Relaxed structures from a DFT study of interstitial N in GaN (P63mc)

They can include metastable forms, forms that only their symmetry keeps from distorting, and reference structures, such as a clean host or a free molecule. Many lattices were held, and may come from another functional. Learned potentials proposed many of the starting structures, and made any amorphous part.

A supercell with the defect (36 Ga and 37 N atoms, charge -1), relaxed in r2SCAN:
73
Lattice="-7.9599 2.7574 5.1846 7.9599 -2.7574 5.1846 4.7759 8.2721 5.1846" pbc="T T T"
N 0.032 1.853 1.982
Ga -1.567 0.899 2.528
Ga 1.601 0.924 2.608
N -1.606 0.921 4.494
N 3.162 3.69 4.542
N 1.589 0.915 4.56
N 4.755 0.957 4.556
N -0.018 3.639 4.569
N -3.194 3.69 4.558
N 6.373 -1.691 4.659
Ga 4.75 -0.876 5.228
Ga -3.171 1.843 5.185
Ga -0.031 1.792 5.201
Ga 6.368 1.833 5.207
Ga 3.165 1.858 5.199
Ga -1.592 4.588 5.197
Ga 1.561 4.559 5.229
Ga 4.771 4.586 5.164
N 3.197 7.352 7.022
N -3.243 1.941 7.128
N -4.806 4.646 7.143
N -1.568 4.553 7.15
N 4.732 4.577 7.105
N 7.842 4.609 7.12
N 6.38 7.375 7.115
N 4.806 -0.898 7.163
N -0.018 1.82 7.157
N 3.168 1.84 7.152
N 6.358 1.831 7.157
N 1.583 4.57 7.166
N 0.001 7.354 7.165
Ga 1.626 6.441 7.708
Ga 4.779 6.434 7.676
Ga 1.577 0.886 7.773
Ga 4.764 0.926 7.797
Ga 7.953 0.915 7.807
Ga -3.219 3.746 7.785
Ga 0.014 3.656 7.81
Ga 3.166 3.674 7.795
Ga 6.3 3.677 7.779
Ga -1.54 6.369 7.8
Ga 7.96 6.44 7.768
Ga -4.782 6.488 7.774
Ga 0.081 9.181 7.806
Ga -1.67 1.122 7.897
Ga 9.331 3.657 7.898
N 4.857 6.387 9.604
N 1.59 0.927 9.727
N 3.17 3.691 9.746
N 6.346 3.66 9.728
N -1.586 6.416 9.74
N 7.984 6.43 9.722
N 1.586 6.454 9.674
N -3.125 9.162 9.679
N 0.018 9.194 9.747
N 9.428 3.611 9.846
N 0.019 3.704 9.759
Ga 11.117 4.614 10.062
Ga 3.251 7.317 10.208
Ga 0.032 1.876 10.415
Ga 3.174 1.852 10.378
Ga 4.77 4.601 10.368
Ga 7.908 4.605 10.411
Ga 1.602 4.653 10.386
Ga 6.374 7.338 10.355
Ga 0.005 7.351 10.362
Ga -1.581 10.116 10.36
N 3.661 7.074 11.965
N 4.853 4.469 12.314
N 1.564 4.635 12.343
N 6.521 7.341 12.304
Ga 5.009 6.302 12.92
N 2.801 7.576 13.017

A supercell with the defect (36 Ga and 37 N atoms, charge -1), relaxed in HSE06:
73
Lattice="-7.9599 2.7574 5.1846 7.9599 -2.7574 5.1846 4.7759 8.2721 5.1846" pbc="T T T"
N 0.03 1.853 1.981
Ga -1.569 0.9 2.531
Ga 1.599 0.924 2.606
N -1.605 0.922 4.498
N 3.163 3.689 4.543
N 1.589 0.915 4.56
N 4.756 0.956 4.557
N -0.017 3.641 4.569
N -3.194 3.69 4.559
N 6.371 -1.696 4.657
Ga 4.752 -0.878 5.228
Ga -3.172 1.843 5.185
Ga -0.03 1.794 5.201
Ga 6.368 1.834 5.206
Ga 3.166 1.857 5.198
Ga -1.593 4.588 5.196
Ga 1.562 4.562 5.227
Ga 4.771 4.587 5.164
N 3.197 7.352 7.035
N -3.242 1.939 7.13
N -4.805 4.644 7.144
N 4.734 4.577 7.106
N 7.844 4.609 7.122
N 6.379 7.374 7.114
N 4.805 -0.899 7.163
N -0.019 1.821 7.159
N 3.168 1.841 7.152
N 6.358 1.831 7.157
N -1.569 4.555 7.15
N 1.583 4.571 7.165
N 0.001 7.354 7.165
Ga 1.624 6.441 7.711
Ga 4.779 6.434 7.68
Ga 1.577 0.888 7.773
Ga 4.765 0.925 7.796
Ga 7.953 0.915 7.805
Ga -3.218 3.743 7.784
Ga 0.013 3.658 7.808
Ga 3.167 3.675 7.793
Ga 6.302 3.678 7.778
Ga -1.543 6.371 7.799
Ga 7.959 6.441 7.767
Ga -4.782 6.486 7.774
Ga 0.079 9.182 7.804
Ga -1.671 1.116 7.895
Ga 9.336 3.661 7.897
N 4.858 6.386 9.607
N 1.59 0.927 9.729
N 3.171 3.69 9.746
N 6.348 3.66 9.729
N -1.586 6.417 9.741
N 7.984 6.431 9.723
N 1.586 6.453 9.678
N -3.127 9.163 9.677
N 0.018 9.194 9.747
N 9.432 3.614 9.844
N 0.017 3.703 9.759
Ga 11.118 4.614 10.065
Ga 3.254 7.315 10.21
Ga 0.029 1.875 10.413
Ga 3.174 1.852 10.377
Ga 4.772 4.599 10.367
Ga 7.911 4.604 10.411
Ga 1.601 4.652 10.386
Ga 6.375 7.339 10.355
Ga 0.005 7.351 10.362
Ga -1.581 10.116 10.358
N 3.659 7.075 11.964
N 4.852 4.47 12.314
N 1.564 4.635 12.345
N 6.518 7.342 12.306
Ga 5.004 6.305 12.915
N 2.803 7.575 13.005

A supercell with the defect (36 Ga and 37 N atoms, charge -1), relaxed in PBEsol:
73
Lattice="-7.9599 2.7574 5.1846 7.9599 -2.7574 5.1846 4.7759 8.2721 5.1846" pbc="T T T"
N 0.031 1.853 1.982
Ga -1.566 0.899 2.532
Ga 1.6 0.925 2.608
N -1.606 0.919 4.497
N 3.162 3.691 4.542
N 1.59 0.915 4.56
N 4.755 0.958 4.556
N -0.017 3.639 4.569
N -3.195 3.69 4.558
N 6.372 -1.693 4.657
Ga 4.751 -0.876 5.228
Ga -3.172 1.843 5.186
Ga -0.03 1.791 5.202
Ga 6.368 1.833 5.207
Ga 3.165 1.858 5.199
Ga -1.592 4.587 5.197
Ga 1.56 4.56 5.229
Ga 4.771 4.585 5.164
N 3.197 7.352 7.025
N -3.248 1.945 7.128
N -4.808 4.649 7.143
N -1.568 4.552 7.149
N 4.73 4.577 7.104
N 7.837 4.612 7.12
N 6.378 7.376 7.114
N 4.808 -0.899 7.163
N -0.02 1.817 7.157
N 3.166 1.839 7.152
N 6.357 1.831 7.157
N 1.581 4.57 7.166
N 0.002 7.353 7.165
Ga 1.626 6.441 7.711
Ga 4.779 6.434 7.677
Ga 1.576 0.885 7.773
Ga 4.764 0.926 7.797
Ga 7.954 0.916 7.807
Ga -3.221 3.748 7.785
Ga 0.013 3.654 7.81
Ga 3.165 3.674 7.795
Ga 6.298 3.678 7.779
Ga -1.539 6.366 7.8
Ga 7.957 6.443 7.768
Ga -4.783 6.49 7.774
Ga 0.084 9.181 7.807
Ga -1.675 1.124 7.896
Ga 9.327 3.662 7.898
N 4.861 6.385 9.605
N 1.589 0.927 9.727
N 3.17 3.69 9.745
N 6.347 3.659 9.728
N -1.585 6.416 9.74
N 7.985 6.431 9.722
N 1.587 6.456 9.677
N -3.125 9.162 9.676
N 0.019 9.194 9.747
N 9.43 3.614 9.844
N 0.019 3.704 9.759
Ga 11.119 4.613 10.066
Ga 3.258 7.313 10.211
Ga 0.03 1.876 10.415
Ga 3.173 1.852 10.378
Ga 4.77 4.599 10.368
Ga 7.909 4.605 10.412
Ga 1.602 4.654 10.387
Ga 6.375 7.339 10.356
Ga 0.005 7.352 10.363
Ga -1.581 10.116 10.358
N 3.667 7.072 11.969
N 4.854 4.465 12.313
N 1.564 4.639 12.344
N 6.525 7.34 12.303
Ga 5.017 6.297 12.919
N 2.802 7.576 13

A supercell with the defect (36 Ga and 37 N atoms, charge -1), relaxed in RPBE:
73
Lattice="-7.9599 2.7574 5.1846 7.9599 -2.7574 5.1846 4.7759 8.2721 5.1846" pbc="T T T"
N 0.034 1.853 1.983
Ga -1.565 0.898 2.526
Ga 1.602 0.924 2.611
N -1.608 0.92 4.493
N 3.161 3.691 4.541
N 1.59 0.915 4.562
N 4.755 0.959 4.556
N -0.018 3.636 4.57
N -3.195 3.691 4.559
N 6.373 -1.691 4.662
Ga 4.748 -0.875 5.228
Ga -3.171 1.843 5.185
Ga -0.032 1.789 5.201
Ga 6.368 1.831 5.208
Ga 3.165 1.859 5.2
Ga -1.592 4.588 5.197
Ga 1.56 4.557 5.23
Ga 4.771 4.585 5.163
N 3.198 7.352 7.014
N -3.247 1.946 7.126
N -1.567 4.549 7.149
N 4.728 4.576 7.103
N 7.836 4.611 7.117
N -4.808 4.65 7.143
N 6.38 7.377 7.115
N 4.809 -0.898 7.164
N -0.018 1.816 7.156
N 3.166 1.84 7.153
N 6.358 1.831 7.158
N 1.582 4.569 7.167
N 0.002 7.354 7.166
Ga 1.628 6.441 7.705
Ga 4.779 6.434 7.671
Ga 1.575 0.884 7.772
Ga 4.763 0.927 7.798
Ga 7.954 0.915 7.808
Ga 0.015 3.652 7.812
Ga 3.165 3.673 7.797
Ga 6.296 3.677 7.78
Ga -3.221 3.75 7.785
Ga -1.537 6.364 7.802
Ga 7.96 6.441 7.767
Ga -4.783 6.493 7.773
Ga 0.086 9.18 7.809
Ga -1.672 1.128 7.896
Ga 9.325 3.658 7.899
N 4.86 6.386 9.598
N 1.59 0.928 9.726
N 3.17 3.691 9.747
N 6.345 3.66 9.728
N -1.585 6.415 9.742
N 7.985 6.431 9.721
N 1.586 6.457 9.672
N -3.125 9.163 9.681
N 0.018 9.195 9.749
N 9.429 3.612 9.849
N 0.02 3.705 9.76
Ga 11.118 4.614 10.068
Ga 3.253 7.316 10.205
Ga 0.034 1.877 10.416
Ga 3.173 1.852 10.379
Ga 4.768 4.603 10.37
Ga 7.906 4.607 10.412
Ga 1.603 4.657 10.387
Ga 6.372 7.338 10.355
Ga 0.005 7.352 10.361
Ga -1.58 10.118 10.359
N 3.665 7.068 11.965
N 4.856 4.463 12.315
N 1.563 4.638 12.342
N 6.526 7.341 12.303
Ga 5.017 6.297 12.924
N 2.801 7.577 13.007
